Relaxed structures: I41/amd Sn(101) on P21/m PbTi3O7(001)

4 cells of Sn(101) on 3 of PbTi3O7(001), with [10-1] along [100]; the film is strained by −1.0% and −2.1% in the plane and +1.7% along its normal. The learned potential PET-MAD placed the film on the substrate, for up to three pairs of terminations. DFT then relaxed up to 6 Å on each side of the interface, with the rest of the substrate held and the rest of the film rigid, and the same atoms of each slab alone.

The interface (O84Pb12Sn40Ti36), relaxed in r2SCAN+rVV10:
172
Lattice="0 6.5848 0 -11.4238 0 0 0 0 48" pbc="T T F"
O -8.57 1.172 6.805
O -4.762 1.172 6.805
O -0.954 1.172 6.805
Pb -10.476 2.668 7.058
Pb -6.668 2.668 7.058
Pb -2.86 2.668 7.058
O -8.57 4.562 7.965
O -4.762 4.562 7.965
O -0.954 4.562 7.965
Ti -8.573 6.394 8.011
Ti -4.765 6.394 8.011
Ti -0.957 6.394 8.011
O -10.476 6.572 8.302
O -6.668 6.572 8.302
O -2.86 6.572 8.302
O -10.475 2.515 9.369
O -6.667 2.515 9.369
O -2.86 2.515 9.369
O -8.571 0.556 9.828
O -4.763 0.556 9.828
O -0.955 0.556 9.828
Ti -10.475 0.778 10.095
Ti -6.667 0.778 10.095
Ti -2.859 0.778 10.095
Pb -8.57 3.824 10.216
Pb -4.763 3.824 10.216
Pb -0.954 3.824 10.216
O -10.475 5.472 10.818
O -6.667 5.472 10.818
O -2.86 5.472 10.818
O -10.475 1.133 11.989
O -6.667 1.133 11.989
O -2.859 1.133 11.989
Ti -10.472 5.727 12.61
Ti -6.664 5.727 12.61
Ti -2.856 5.727 12.61
O -10.472 3.81 12.899
O -6.664 3.81 12.899
O -2.856 3.81 12.899
O -8.568 5.806 13.014
O -4.76 5.806 13.014
O -0.952 5.806 13.014
Ti -10.472 2.176 13.579
Ti -6.664 2.176 13.579
Ti -2.856 2.176 13.579
O -8.568 1.917 14.04
O -4.76 1.917 14.04
O -0.952 1.917 14.04
O -10.472 0.093 14.489
O -6.664 0.093 14.489
O -2.856 0.093 14.489
Ti -8.568 6.419 14.95
Ti -4.76 6.419 14.95
Ti -0.952 6.419 14.95
O -10.472 2.789 15.515
O -6.664 2.789 15.515
O -2.856 2.789 15.515
O -8.568 4.785 15.63
O -4.76 4.785 15.63
O -0.952 4.785 15.63
Ti -8.568 2.868 15.918
Ti -4.76 2.868 15.918
Ti -0.952 2.868 15.918
O -8.568 0.895 16.543
O -4.76 0.895 16.543
O -0.952 0.895 16.543
O -8.568 3.151 17.716
O -4.76 3.151 17.716
O -0.952 3.151 17.716
Pb -10.472 4.875 17.967
Pb -6.664 4.875 17.967
Pb -2.856 4.875 17.967
Ti -8.568 1.275 18.498
Ti -4.76 1.275 18.498
Ti -0.952 1.275 18.498
O -10.472 1.482 18.785
O -6.664 1.482 18.785
O -2.856 1.482 18.785
O -8.568 6.071 18.986
O -4.76 6.071 18.986
O -0.952 6.071 18.986
O -10.472 4.048 20.155
O -6.664 4.048 20.155
O -2.856 4.048 20.155
O -8.568 2.053 20.356
O -4.76 2.053 20.356
O -0.952 2.053 20.356
Ti -10.472 2.26 20.644
Ti -6.664 2.26 20.644
Ti -2.856 2.26 20.644
Pb -8.568 5.244 21.175
Pb -4.76 5.244 21.175
Pb -0.952 5.244 21.175
O -10.472 0.384 21.425
O -6.664 0.384 21.425
O -2.856 0.384 21.425
O -10.471 2.611 22.594
O -6.681 2.629 22.598
O -2.839 2.63 22.598
Ti -10.471 0.672 23.225
Ti -6.657 0.663 23.228
Ti -2.861 0.661 23.228
O -10.47 5.325 23.434
O -6.643 5.324 23.489
O -2.876 5.324 23.489
O -4.759 0.735 23.628
O -8.572 0.708 23.675
O -0.946 0.707 23.675
Ti -10.468 3.724 24.147
Ti -6.661 3.7 24.175
Ti -2.862 3.699 24.173
O -4.761 3.445 24.63
O -8.565 3.517 24.64
O -0.955 3.519 24.639
O -10.47 1.585 25.125
O -6.67 1.594 25.096
O -2.846 1.595 25.096
Ti -8.569 1.289 25.613
Ti -4.758 1.336 25.597
Ti -0.945 1.287 25.614
O -10.469 4.323 25.995
O -6.662 4.328 26.093
O -2.854 4.326 26.092
O -4.755 6.297 26.328
Ti -4.779 4.412 26.445
Ti -0.96 4.38 26.449
O -8.552 6.298 26.427
O -0.958 6.298 26.429
Ti -8.597 4.385 26.462
O -8.511 2.524 27.072
O -4.757 2.466 27.092
O -1.001 2.524 27.072
Sn -10.474 5.145 29.032
Sn -7.764 2.1 29.085
Sn -1.758 2.1 29.085
Sn -4.761 1.71 29.177
Sn -4.759 5.346 29.15
Sn -7.6 4.961 29.758
Sn -1.921 4.958 29.765
Sn -10.473 1.373 29.922
Sn -4.762 3.618 31.641
Sn -10.473 3.765 31.734
Sn -7.582 0.379 31.966
Sn -1.942 0.38 31.967
Sn -7.617 3.35 32.488
Sn -1.906 3.351 32.489
Sn -10.474 0.002 32.632
Sn -4.762 6.497 32.675
Sn -10.475 2.179 34.639
Sn -4.763 2.179 34.639
Sn -7.619 5.472 34.639
Sn -1.907 5.472 34.639
Sn -7.62 1.781 35.419
Sn -1.908 1.781 35.419
Sn -10.476 5.073 35.419
Sn -4.764 5.073 35.419
Sn -10.471 0.708 37.434
Sn -4.759 0.708 37.434
Sn -7.615 4.001 37.434
Sn -1.903 4.001 37.434
Sn -7.615 0.291 38.347
Sn -1.904 0.291 38.347
Sn -10.472 3.584 38.347
Sn -4.76 3.584 38.347
Sn -7.618 2.708 40.239
Sn -1.906 2.708 40.239
Sn -10.474 6.001 40.239
Sn -4.762 6.001 40.239
Sn -10.476 2.267 41.115
Sn -4.764 2.267 41.115
Sn -7.62 5.559 41.115
Sn -1.908 5.559 41.115

The strained slab of I41/amd Sn(101) alone (Sn40), relaxed in r2SCAN+rVV10:
40
Lattice="0 6.5848 0 -11.4238 0 0 0 0 25.6" pbc="T T F"
Sn -7.616 1.742 6.646
Sn -1.904 1.742 6.646
Sn -10.472 5.034 6.646
Sn -4.76 5.034 6.646
Sn -10.473 1.293 7.609
Sn -4.761 1.293 7.609
Sn -7.617 4.585 7.609
Sn -1.905 4.585 7.609
Sn -7.614 0.425 9.412
Sn -1.902 0.425 9.412
Sn -10.47 3.717 9.412
Sn -4.758 3.717 9.412
Sn -7.615 3.28 10.402
Sn -1.903 3.28 10.402
Sn -10.471 6.573 10.402
Sn -4.759 6.573 10.402
Sn -10.471 2.22 12.411
Sn -4.759 2.22 12.411
Sn -7.615 5.512 12.411
Sn -1.903 5.512 12.411
Sn -7.617 1.821 13.191
Sn -1.905 1.821 13.191
Sn -10.473 5.114 13.191
Sn -4.761 5.114 13.191
Sn -10.468 0.749 15.206
Sn -4.756 0.749 15.206
Sn -7.612 4.041 15.206
Sn -1.9 4.041 15.206
Sn -7.612 0.332 16.119
Sn -1.9 0.332 16.119
Sn -10.468 3.624 16.119
Sn -4.756 3.624 16.119
Sn -7.614 2.749 18.011
Sn -1.903 2.749 18.011
Sn -10.47 6.041 18.011
Sn -4.758 6.041 18.011
Sn -10.473 2.307 18.887
Sn -4.761 2.307 18.887
Sn -7.617 5.599 18.887
Sn -1.905 5.599 18.887

The interface (O84Pb12Sn40Ti36), relaxed in r2SCAN+rVV10:
172
Lattice="0 6.5848 0 -11.4238 0 0 0 0 48" pbc="T T F"
O -10.469 0.889 6.67
O -6.661 0.889 6.67
O -2.853 0.889 6.67
O -10.469 3.872 7.148
O -6.661 3.872 7.148
O -2.853 3.872 7.148
Ti -10.468 5.826 7.396
Ti -6.66 5.826 7.396
Ti -2.852 5.826 7.396
O -8.566 5.766 7.689
O -4.758 5.766 7.689
O -0.95 5.766 7.689
Ti -10.468 2.302 7.947
Ti -6.66 2.302 7.947
Ti -2.852 2.302 7.947
O -8.566 1.983 8.528
O -4.758 1.983 8.528
O -0.95 1.983 8.528
O -10.469 6.561 9.155
O -6.661 6.561 9.155
O -2.853 6.561 9.155
Ti -8.565 6.417 9.565
Ti -4.757 6.417 9.565
Ti -0.949 6.417 9.565
O -10.47 2.863 9.946
O -6.662 2.863 9.946
O -2.854 2.863 9.946
O -8.564 4.82 10.278
O -4.756 4.82 10.278
O -0.948 4.82 10.278
Ti -8.57 2.895 10.412
Ti -4.762 2.895 10.412
Ti -0.954 2.895 10.412
O -8.569 0.94 11.075
O -4.761 0.94 11.075
O -0.953 0.94 11.075
O -8.568 3.151 12.236
O -4.76 3.151 12.236
O -0.952 3.151 12.236
Pb -10.472 4.875 12.486
Pb -6.664 4.875 12.486
Pb -2.856 4.875 12.486
Ti -8.568 1.275 13.017
Ti -4.76 1.275 13.017
Ti -0.952 1.275 13.017
O -10.472 1.482 13.304
O -6.664 1.482 13.304
O -2.856 1.482 13.304
O -8.568 6.071 13.506
O -4.76 6.071 13.506
O -0.952 6.071 13.506
O -10.472 4.048 14.674
O -6.664 4.048 14.674
O -2.856 4.048 14.674
O -8.568 2.053 14.875
O -4.76 2.053 14.875
O -0.952 2.053 14.875
Ti -10.472 2.26 15.163
Ti -6.664 2.26 15.163
Ti -2.856 2.26 15.163
Pb -8.568 5.244 15.694
Pb -4.76 5.244 15.694
Pb -0.952 5.244 15.694
O -10.472 0.384 15.944
O -6.664 0.384 15.944
O -2.856 0.384 15.944
O -10.472 2.64 17.118
O -6.664 2.64 17.118
O -2.856 2.64 17.118
Ti -10.472 0.667 17.742
Ti -6.664 0.667 17.742
Ti -2.856 0.667 17.742
O -10.472 5.335 18.03
O -6.664 5.335 18.03
O -2.856 5.335 18.03
O -8.568 0.746 18.146
O -4.76 0.746 18.146
O -0.952 0.746 18.146
Ti -10.472 3.701 18.711
Ti -6.664 3.701 18.711
Ti -2.856 3.701 18.711
O -8.568 3.442 19.172
O -4.76 3.442 19.172
O -0.952 3.442 19.172
O -10.472 1.618 19.62
O -6.664 1.618 19.62
O -2.856 1.618 19.62
Ti -8.568 1.359 20.082
Ti -4.76 1.359 20.082
Ti -0.952 1.359 20.082
O -10.472 4.314 20.646
O -6.664 4.314 20.646
O -2.856 4.314 20.646
O -8.568 6.31 20.762
O -4.76 6.31 20.762
O -0.952 6.31 20.762
Ti -8.568 4.393 21.05
Ti -4.76 4.393 21.05
Ti -0.952 4.393 21.05
O -8.564 2.409 21.685
O -4.76 2.422 21.662
O -0.956 2.409 21.685
O -8.573 4.655 22.85
O -0.948 4.655 22.85
O -4.76 4.653 22.86
Pb -10.472 6.342 23.228
Pb -6.662 6.328 23.229
Pb -2.86 6.328 23.229
Ti -8.555 2.771 23.598
Ti -4.761 2.75 23.589
Ti -0.966 2.771 23.597
O -6.666 2.947 23.924
O -2.855 2.948 23.924
O -10.472 2.978 23.913
O -4.76 0.97 24.069
O -8.577 1.009 24.189
O -0.944 1.009 24.189
O -4.761 3.468 25.426
O -8.575 3.648 25.393
O -0.946 3.65 25.392
O -10.473 5.635 25.544
O -6.575 5.626 25.616
O -2.946 5.626 25.615
Ti -10.473 3.696 25.687
Ti -6.649 3.768 25.718
Ti -2.872 3.768 25.718
Pb -8.645 0.376 26.471
Pb -0.876 0.376 26.472
Pb -4.76 0.45 26.461
O -10.473 2.167 26.77
O -2.757 2.7 27.149
O -6.764 2.702 27.151
Sn -10.474 2.191 29.001
Sn -10.474 5.251 28.977
Sn -7.423 2.711 29.177
Sn -2.101 2.712 29.177
Sn -4.763 5.576 29.226
Sn -7.667 5.588 29.934
Sn -1.858 5.591 29.932
Sn -4.762 1.892 30.134
Sn -10.474 4.338 31.858
Sn -4.762 4.319 31.919
Sn -7.676 1.057 32.1
Sn -1.849 1.057 32.1
Sn -7.62 3.998 32.665
Sn -1.904 3.999 32.664
Sn -10.475 0.565 32.825
Sn -4.763 0.578 32.834
Sn -10.474 2.832 34.805
Sn -4.762 2.832 34.805
Sn -7.618 6.124 34.805
Sn -1.906 6.124 34.805
Sn -7.62 2.433 35.585
Sn -1.908 2.433 35.585
Sn -10.475 5.725 35.585
Sn -4.763 5.725 35.585
Sn -10.471 1.36 37.6
Sn -4.759 1.36 37.6
Sn -7.615 4.653 37.6
Sn -1.903 4.653 37.6
Sn -7.615 0.943 38.514
Sn -1.903 0.943 38.514
Sn -10.471 4.236 38.514
Sn -4.759 4.236 38.514
Sn -10.473 0.068 40.406
Sn -4.761 0.068 40.406
Sn -7.617 3.36 40.406
Sn -1.905 3.36 40.406
Sn -10.475 2.919 41.282
Sn -4.763 2.919 41.282
Sn -7.62 6.211 41.282
Sn -1.908 6.211 41.282
